Relaxed structures from a DFT study of the Rh2Si-terminated MnP-type RhSi(101) / 4 atomic planes of hcp Ru(0001) / Rh2Si-terminated MnP-type RhSi(101) junction

They can include metastable forms and reference structures, such as a clean host or a free molecule. Learned potentials proposed many of the starting structures, and made any amorphous part.

The stack (74 Rh, 48 Ru and 74 Si atoms), relaxed in r2SCAN under constraints:
196
Lattice="8.3385 0 0 0 9.3022 0 0 0 47" pbc="T T F"
Rh 5.157 0.921 6.5
Rh 1.012 2.471 6.519
Rh 5.157 4.022 6.5
Rh 1.012 5.572 6.519
Rh 5.157 7.122 6.5
Rh 1.012 8.673 6.519
Si 7.539 0.921 6.754
Si 7.539 4.022 6.754
Si 7.539 7.122 6.754
Si 2.821 0.921 7.233
Si 2.821 4.022 7.233
Si 2.821 7.122 7.233
Si 4.692 2.471 8.288
Si 4.692 5.572 8.288
Si 4.692 8.673 8.288
Si 8.312 2.471 8.767
Si 8.312 5.572 8.767
Si 8.312 8.673 8.767
Rh 6.5 0.921 9.002
Rh 2.356 2.471 9.021
Rh 6.5 4.022 9.002
Rh 2.356 5.572 9.021
Rh 6.5 7.122 9.002
Rh 2.356 8.673 9.021
Rh 0.414 0.921 10.701
Rh 4.608 2.471 10.721
Rh 0.414 4.022 10.701
Rh 4.608 5.572 10.721
Rh 0.414 7.122 10.701
Rh 4.608 8.673 10.721
Si 2.796 0.921 10.955
Si 2.796 4.022 10.955
Si 2.796 7.122 10.955
Si 6.416 0.921 11.434
Si 6.416 4.022 11.434
Si 6.416 7.122 11.434
Si 8.283 2.471 12.484
Si 8.294 5.569 12.501
Si 8.302 8.681 12.509
Si 3.576 2.483 13.029
Si 3.597 5.559 12.98
Si 3.579 8.709 13.045
Rh 1.73 4.045 13.139
Rh 1.741 0.932 13.231
Rh 5.947 2.48 13.214
Rh 6.001 5.51 13.218
Rh 1.76 7.113 13.154
Rh 5.967 8.712 13.231
Rh 4.056 4.085 14.8
Rh 4.069 7.111 14.828
Rh 4.009 0.924 14.906
Rh 8.264 2.561 14.876
Rh 8.264 8.571 14.943
Rh 8.278 5.496 15.048
Si 6.481 7.07 14.971
Si 6.494 0.986 15.055
Si 6.338 3.995 15.174
Si 1.838 3.747 15.455
Si 1.786 7.047 15.458
Si 1.714 0.934 15.73
Rh 5.568 8.761 16.691
Rh 2.348 5.43 17.031
Rh 6.137 6.096 17.082
Rh 8.006 0.959 17.194
Rh 3.117 2.661 17.184
Rh 6.972 3.527 17.372
Rh 1.579 8.299 17.353
Si 3.852 7.283 17.536
Si 3.534 0.435 17.574
Si 4.552 4.455 17.716
Si 5.762 1.558 17.82
Si 0.882 2.907 17.765
Si 0.11 5.549 17.8
Si 7.482 8.01 17.862
Ru 5.784 8.777 19.608
Ru 1.662 1.746 19.681
Ru 4.343 1.801 19.664
Ru 7.247 1.825 19.739
Ru 0.212 4.092 19.74
Ru 3.028 4.117 19.672
Ru 4.441 6.376 19.651
Ru 7.202 6.439 19.722
Ru 1.646 6.456 19.67
Ru 3.03 8.708 19.681
Ru 5.807 4.131 19.763
Ru 0.299 8.813 19.766
Ru 4.455 7.983 21.749
Ru 0.248 1.033 21.816
Ru 3.053 1.008 21.793
Ru 5.816 1.027 21.761
Ru 1.675 3.333 21.78
Ru 4.42 3.347 21.791
Ru 0.277 5.697 21.786
Ru 3.026 5.675 21.752
Ru 5.826 5.674 21.832
Ru 1.634 7.988 21.825
Ru 7.201 8.011 21.785
Ru 7.178 3.354 21.855
Ru 3.075 8.762 23.834
Ru 1.666 1.781 23.873
Ru 4.437 1.787 23.928
Ru 7.199 1.806 23.896
Ru 0.279 4.128 23.864
Ru 3.051 4.106 23.904
Ru 5.797 4.134 23.94
Ru 1.637 6.419 23.903
Ru 4.426 6.442 23.857
Ru 7.226 6.441 23.937
Ru 0.239 8.784 23.909
Ru 5.832 8.769 23.898
Ru 1.615 3.304 25.923
Ru 1.702 8.024 25.949
Ru 4.446 7.986 25.927
Ru 3.005 0.989 25.951
Ru 5.91 1.014 26.025
Ru 0.252 1.069 26.008
Ru 7.223 3.408 26.008
Ru 0.268 5.661 26.019
Ru 3.051 5.678 25.967
Ru 5.812 5.74 26.038
Ru 7.225 8 26.017
Ru 4.468 3.34 26.081
Si 2.771 4.106 27.827
Si 4.491 1.255 27.87
Si 1.804 6.567 27.889
Si 1.031 9.208 27.923
Si 5.699 7.664 27.974
Si 6.718 2.379 28.114
Si 6.4 4.833 28.153
Rh 0.335 3.818 28.336
Rh 3.279 8.589 28.319
Rh 7.136 0.154 28.506
Rh 2.246 1.855 28.493
Rh 4.116 6.019 28.606
Rh 7.903 6.686 28.657
Rh 4.684 3.355 28.998
Si 0.2 1.881 29.96
Si 0.128 5.07 30.231
Si 0.077 8.368 30.234
Si 3.914 8.124 30.516
Si 3.759 1.829 30.635
Rh 1.975 6.622 30.638
Rh 1.989 3.546 30.745
Si 3.772 5.048 30.718
Rh 1.988 0.255 30.813
Rh 6.245 1.891 30.784
Rh 6.184 5.007 30.861
Rh 6.197 8.033 30.889
Rh 4.306 0.335 32.475
Rh 0.174 1.885 32.458
Rh 4.287 3.406 32.458
Rh 0.156 5.005 32.535
Rh 4.253 6.608 32.471
Si 6.674 3.409 32.644
Rh 0.185 8.072 32.55
Si 6.678 0.332 32.66
Si 6.657 6.559 32.709
Si 1.97 0.345 33.205
Si 1.952 3.437 33.18
Si 1.96 6.549 33.188
Si 3.838 1.895 34.255
Si 3.838 4.996 34.255
Si 3.838 8.096 34.255
Si 7.458 1.895 34.734
Si 7.458 4.996 34.734
Si 7.458 8.096 34.734
Rh 5.646 0.344 34.968
Rh 1.502 1.895 34.988
Rh 5.646 3.445 34.968
Rh 1.502 4.996 34.988
Rh 5.646 6.546 34.968
Rh 1.502 8.096 34.988
Rh 7.898 0.344 36.668
Rh 3.753 1.895 36.687
Rh 7.898 3.445 36.668
Rh 3.753 4.996 36.687
Rh 7.898 6.546 36.668
Rh 3.753 8.096 36.687
Si 1.942 0.344 36.921
Si 1.942 3.445 36.921
Si 1.942 6.546 36.921
Si 5.562 0.344 37.401
Si 5.562 3.445 37.401
Si 5.562 6.546 37.401
Si 7.433 1.895 38.456
Si 7.433 4.996 38.456
Si 7.433 8.096 38.456
Si 2.715 1.895 38.935
Si 2.715 4.996 38.935
Si 2.715 8.096 38.935
Rh 0.903 0.344 39.169
Rh 5.097 1.895 39.189
Rh 0.903 3.445 39.169
Rh 5.097 4.996 39.189
Rh 0.903 6.546 39.169
Rh 5.097 8.096 39.189

The stack (71 Rh, 48 Ru and 71 Si atoms), relaxed in r2SCAN under constraints:
190
Lattice="8.3385 0 0 0 9.3022 0 0 0 47" pbc="T T F"
Rh 5.889 0 6.5
Rh 1.744 1.55 6.519
Rh 5.889 3.101 6.5
Rh 1.744 4.651 6.519
Rh 5.889 6.201 6.5
Rh 1.744 7.752 6.519
Si 8.271 0 6.754
Si 8.271 3.101 6.754
Si 8.271 6.201 6.754
Si 3.552 0 7.233
Si 3.552 3.101 7.233
Si 3.552 6.201 7.233
Si 5.424 1.55 8.288
Si 5.424 4.651 8.288
Si 5.424 7.752 8.288
Si 0.705 1.55 8.767
Si 0.705 4.651 8.767
Si 0.705 7.752 8.767
Rh 7.232 0 9.002
Rh 3.087 1.55 9.021
Rh 7.232 3.101 9.002
Rh 3.087 4.651 9.021
Rh 7.232 6.201 9.002
Rh 3.087 7.752 9.021
Rh 1.145 0 10.701
Rh 5.339 1.55 10.721
Rh 1.145 3.101 10.701
Rh 5.339 4.651 10.721
Rh 1.145 6.201 10.701
Rh 5.339 7.752 10.721
Si 3.527 0 10.955
Si 3.527 3.101 10.955
Si 3.527 6.201 10.955
Si 7.147 0 11.434
Si 7.147 3.101 11.434
Si 7.147 6.201 11.434
Si 0.69 1.547 12.493
Si 0.677 4.651 12.482
Si 0.664 7.758 12.49
Si 4.322 1.537 12.992
Si 4.306 4.623 13.008
Si 4.316 7.752 13.032
Rh 6.755 1.461 13.235
Rh 2.452 3.096 13.165
Rh 6.7 4.693 13.221
Rh 2.478 6.223 13.18
Rh 6.69 7.785 13.225
Rh 2.454 9.291 13.179
Rh 4.79 0.047 14.838
Rh 4.825 3.044 14.762
Si 7.199 3.145 15.019
Rh 0.605 4.727 15.006
Rh 4.753 5.985 14.976
Si 7.111 6.197 15.049
Rh 0.531 7.867 15.017
Rh 0.724 1.559 15.05
Si 7.078 0.143 15.373
Si 2.562 3.222 15.483
Si 2.418 6.469 15.498
Si 2.53 9.13 15.548
Rh 3.246 1.566 16.901
Rh 6.699 7.491 16.936
Rh 6.92 2 16.992
Rh 3.769 7.677 17.014
Rh 2.632 4.839 17.058
Si 5.291 0.279 17.293
Si 8.25 4.975 17.346
Si 5.087 5.426 17.323
Si 0.986 7.818 17.431
Si 0.904 1.341 17.455
Ru 6.621 4.447 19.016
Ru 5.212 2.18 19.2
Ru 8.045 6.823 19.195
Ru 1.167 4.489 19.329
Ru 3.866 4.521 19.334
Ru 2.495 6.832 19.251
Ru 5.285 6.896 19.264
Ru 1.086 9.207 19.32
Ru 3.83 9.172 19.293
Ru 6.7 9.169 19.254
Ru 2.481 2.217 19.35
Ru 8.067 2.225 19.356
Ru 5.28 0.642 21.31
Ru 5.314 5.278 21.339
Ru 8.028 5.267 21.33
Ru 2.498 0.634 21.395
Ru 8.035 0.642 21.391
Ru 3.904 2.933 21.366
Ru 1.089 2.959 21.425
Ru 6.639 2.967 21.364
Ru 2.484 5.285 21.401
Ru 1.097 7.586 21.383
Ru 3.862 7.61 21.351
Ru 6.702 7.606 21.368
Ru 3.903 4.505 23.404
Ru 5.291 6.843 23.413
Ru 2.523 2.2 23.49
Ru 5.275 2.192 23.484
Ru 8.018 2.19 23.486
Ru 1.072 4.499 23.504
Ru 6.678 4.508 23.475
Ru 2.49 6.845 23.469
Ru 8.061 6.819 23.486
Ru 1.081 9.172 23.49
Ru 3.886 9.153 23.457
Ru 6.656 9.159 23.477
Ru 5.209 5.313 25.45
Ru 2.516 0.607 25.517
Ru 2.511 5.253 25.546
Ru 3.915 7.582 25.533
Ru 6.651 7.581 25.518
Ru 5.274 0.57 25.59
Ru 8.001 0.623 25.612
Ru 1.131 2.894 25.601
Ru 3.884 2.962 25.581
Ru 8.05 5.295 25.623
Ru 1.081 7.643 25.584
Ru 6.635 2.973 25.653
Si 6.319 4.692 27.407
Si 5.501 1.925 27.505
Si 1.672 6.408 27.526
Si 5.492 8.407 27.49
Si 1.062 0.485 27.579
Si 1.848 3.96 27.614
Rh 2.983 1.914 27.908
Rh 3.968 5.276 27.856
Rh 7.946 7.941 27.932
Rh 2.957 8.34 27.885
Rh 8.019 2.392 27.953
Rh 8.279 5.146 28.465
Si 4.04 3.517 29.393
Si 4.016 0.476 29.481
Si 4.089 6.893 29.46
Si 7.798 0.507 29.619
Rh 5.898 1.954 29.958
Rh 5.874 5.123 30.015
Si 7.655 6.768 30.023
Rh 5.92 8.348 29.981
Rh 1.734 0.471 30.142
Si 7.65 3.507 30.064
Rh 1.751 3.563 30.138
Rh 1.794 6.647 30.115
Rh 4.083 0.474 31.822
Rh 8.168 1.928 31.767
Rh 4.06 3.547 31.783
Rh 8.17 5.145 31.766
Rh 4.07 6.712 31.804
Rh 8.175 8.299 31.77
Si 2.225 1.994 31.979
Si 2.237 5.124 31.951
Si 2.221 8.243 31.971
Si 5.856 2.025 32.496
Si 5.835 5.124 32.483
Si 5.867 8.234 32.501
Si 7.73 0.476 33.553
Si 7.73 3.577 33.553
Si 7.73 6.678 33.553
Si 3.012 0.476 34.032
Si 3.012 3.577 34.032
Si 3.012 6.678 34.032
Rh 5.394 0.476 34.286
Rh 1.2 2.026 34.267
Rh 5.394 3.577 34.286
Rh 1.2 5.127 34.267
Rh 5.394 6.678 34.286
Rh 1.2 8.228 34.267
Rh 7.646 0.476 35.985
Rh 3.452 2.026 35.966
Rh 7.646 3.577 35.985
Rh 3.452 5.127 35.966
Rh 7.646 6.678 35.985
Rh 3.452 8.228 35.966
Si 5.834 2.026 36.22
Si 5.834 5.127 36.22
Si 5.834 8.228 36.22
Si 1.115 2.026 36.699
Si 1.115 5.127 36.699
Si 1.115 8.228 36.699
Si 2.987 0.476 37.754
Si 2.987 3.577 37.754
Si 2.987 6.678 37.754
Si 6.607 0.476 38.234
Si 6.607 3.577 38.234
Si 6.607 6.678 38.234
Rh 0.65 0.476 38.487
Rh 4.795 2.026 38.468
Rh 0.65 3.577 38.487
Rh 4.795 5.127 38.468
Rh 0.65 6.678 38.487
Rh 4.795 8.228 38.468

One of the parted halves (36 Rh, 48 Ru and 36 Si atoms), relaxed in r2SCAN with the first 36 atoms held:
120
Lattice="8.3385 0 0 0 9.3022 0 0 0 47" pbc="T T F"
Rh 4.799 0.915 6.519
Rh 0.605 2.466 6.5
Rh 4.799 4.016 6.519
Rh 0.605 5.566 6.5
Rh 4.799 7.117 6.519
Rh 0.605 8.667 6.5
Si 2.987 2.466 6.754
Si 2.987 5.566 6.754
Si 2.987 8.667 6.754
Si 6.607 2.466 7.233
Si 6.607 5.566 7.233
Si 6.607 8.667 7.233
Si 0.14 0.915 8.288
Si 0.14 4.016 8.288
Si 0.14 7.117 8.288
Si 3.76 0.915 8.767
Si 3.76 4.016 8.767
Si 3.76 7.117 8.767
Rh 6.142 0.915 9.021
Rh 1.948 2.466 9.002
Rh 6.142 4.016 9.021
Rh 1.948 5.566 9.002
Rh 6.142 7.117 9.021
Rh 1.948 8.667 9.002
Rh 0.056 0.915 10.721
Rh 4.2 2.466 10.701
Rh 0.056 4.016 10.721
Rh 4.2 5.566 10.701
Rh 0.056 7.117 10.721
Rh 4.2 8.667 10.701
Si 6.582 2.466 10.955
Si 6.582 5.566 10.955
Si 6.582 8.667 10.955
Si 1.864 2.466 11.434
Si 1.864 5.566 11.434
Si 1.864 8.667 11.434
Si 3.754 0.917 12.502
Si 3.748 4.014 12.487
Si 3.713 7.113 12.477
Si 7.36 0.923 13.045
Si 7.371 4.04 13.006
Si 7.373 7.113 13.022
Rh 5.516 5.575 13.144
Rh 1.421 0.882 13.227
Rh 5.538 2.482 13.217
Rh 1.447 4.115 13.238
Rh 1.406 7.062 13.212
Rh 5.516 8.638 13.17
Si 1.974 2.507 14.908
Rh 7.838 2.531 14.892
Rh 7.834 5.524 14.862
Rh 7.782 8.717 14.864
Rh 3.719 0.871 14.988
Rh 3.738 4.079 15.047
Rh 3.624 7.021 14.983
Si 1.87 8.571 15.014
Si 1.786 5.517 15.365
Si 5.553 5.763 15.45
Si 5.497 8.419 15.501
Si 5.557 2.413 15.617
Rh 1.293 0.898 16.553
Rh 1.499 3.59 17.004
Rh 6.104 4.224 17.057
Rh 6.699 7.041 17.107
Rh 1.611 7.328 17.073
Rh 5.663 0.654 17.165
Si 7.582 2.193 17.385
Si 0.094 5.433 17.377
Si 3.74 4.102 17.486
Si 4.18 6.976 17.53
Si 3.305 1.216 17.573
Si 8.025 8.928 17.552
Ru 1.61 5.295 19.316
Ru 4.451 5.312 19.305
Ru 1.585 0.623 19.385
Ru 2.981 2.903 19.366
Ru 5.767 2.94 19.442
Ru 0.251 2.995 19.397
Ru 7.132 5.295 19.433
Ru 0.179 7.549 19.428
Ru 2.939 7.645 19.449
Ru 7.096 0.674 19.473
Ru 5.723 7.679 19.474
Ru 4.394 0.622 19.553
Ru 1.565 2.194 21.505
Ru 4.363 2.22 21.533
Ru 7.153 2.221 21.529
Ru 0.219 4.54 21.481
Ru 2.993 4.538 21.487
Ru 5.762 4.511 21.538
Ru 1.6 6.846 21.528
Ru 4.358 6.854 21.515
Ru 7.117 6.852 21.525
Ru 0.204 9.166 21.517
Ru 2.945 9.176 21.536
Ru 5.766 9.178 21.6
Ru 1.576 0.65 23.647
Ru 4.354 0.649 23.646
Ru 7.165 0.651 23.645
Ru 0.205 2.974 23.635
Ru 2.963 2.975 23.624
Ru 1.595 5.293 23.626
Ru 4.361 5.293 23.635
Ru 7.148 5.292 23.639
Ru 0.196 7.618 23.632
Ru 2.968 7.615 23.645
Ru 5.757 2.969 23.661
Ru 5.746 7.612 23.66
Ru 1.579 2.224 25.675
Ru 4.363 2.228 25.672
Ru 7.15 2.218 25.68
Ru 0.198 4.54 25.664
Ru 2.969 4.546 25.67
Ru 5.763 4.543 25.671
Ru 1.59 6.865 25.673
Ru 4.35 6.863 25.679
Ru 7.145 6.873 25.666
Ru 0.197 9.194 25.681
Ru 2.965 9.189 25.676
Ru 5.745 9.195 25.681

One of the parted halves (36 Rh and 36 Si atoms), relaxed in r2SCAN with the first 36 atoms held:
72
Lattice="8.3385 0 0 0 9.3022 0 0 0 47" pbc="T T F"
Si 7.506 2.355 33.713
Si 7.506 5.456 33.713
Si 7.506 8.557 33.713
Si 3.886 2.355 34.192
Si 3.886 5.456 34.192
Si 3.886 8.557 34.192
Rh 5.698 0.805 34.426
Rh 1.504 2.355 34.446
Rh 5.698 3.906 34.426
Rh 1.504 5.456 34.446
Rh 5.698 7.006 34.426
Rh 1.504 8.557 34.446
Rh 3.446 0.805 36.126
Rh 7.591 2.355 36.145
Rh 3.446 3.906 36.126
Rh 7.591 5.456 36.145
Rh 3.446 7.006 36.126
Rh 7.591 8.557 36.145
Si 1.064 0.805 36.38
Si 1.064 3.906 36.38
Si 1.064 7.006 36.38
Si 5.783 0.805 36.859
Si 5.783 3.906 36.859
Si 5.783 7.006 36.859
Si 3.911 2.355 37.914
Si 3.911 5.456 37.914
Si 3.911 8.557 37.914
Si 0.291 2.355 38.393
Si 0.291 5.456 38.393
Si 0.291 8.557 38.393
Rh 2.103 0.805 38.628
Rh 6.247 2.355 38.647
Rh 2.103 3.906 38.628
Rh 6.247 5.456 38.647
Rh 2.103 7.006 38.628
Rh 6.247 8.557 38.647
Rh 2.368 0.807 27.818
Rh 6.506 2.354 27.833
Rh 2.368 3.906 27.818
Rh 6.508 5.456 27.833
Rh 2.368 7.008 27.818
Rh 6.507 8.556 27.833
Si 8.313 0.804 27.974
Si 8.313 3.904 27.972
Si 8.313 7.006 27.972
Si 4.697 0.805 28.413
Si 4.697 3.906 28.409
Si 4.698 7.007 28.41
Si 2.789 2.356 29.491
Si 2.789 5.457 29.49
Si 2.789 8.558 29.49
Si 7.499 2.354 29.996
Si 7.499 5.455 29.997
Si 7.499 8.556 29.997
Rh 0.96 0.804 30.24
Rh 0.96 3.905 30.239
Rh 0.96 7.005 30.24
Rh 5.107 2.358 30.267
Rh 5.107 5.457 30.266
Rh 5.107 8.557 30.267
Rh 7.047 0.805 31.935
Rh 2.845 2.357 31.941
Rh 7.047 3.906 31.934
Rh 2.845 5.456 31.94
Rh 7.047 7.007 31.934
Rh 2.846 8.557 31.941
Si 4.659 0.806 32.178
Si 4.659 3.907 32.178
Si 4.659 7.007 32.178
Si 1.046 0.805 32.664
Si 1.046 3.906 32.664
Si 1.046 7.006 32.664
